Relaxed crystal structures

UAlB4 (Cmmm), relaxed in r2SCAN:
{"group": "Cmmm", "cell": {"a": 7.32, "b": 9.357, "c": 3.572}, "sites": [["U", "4i", 0, 0.1985, 0], ["Al", "4g", 0.3192, 0, 0], ["B", "4h", 0.1202, 0, 0.5], ["B", "4j", 0, 0.4078, 0.5], ["B", "8q", 0.2225, 0.3398, 0.5]]}
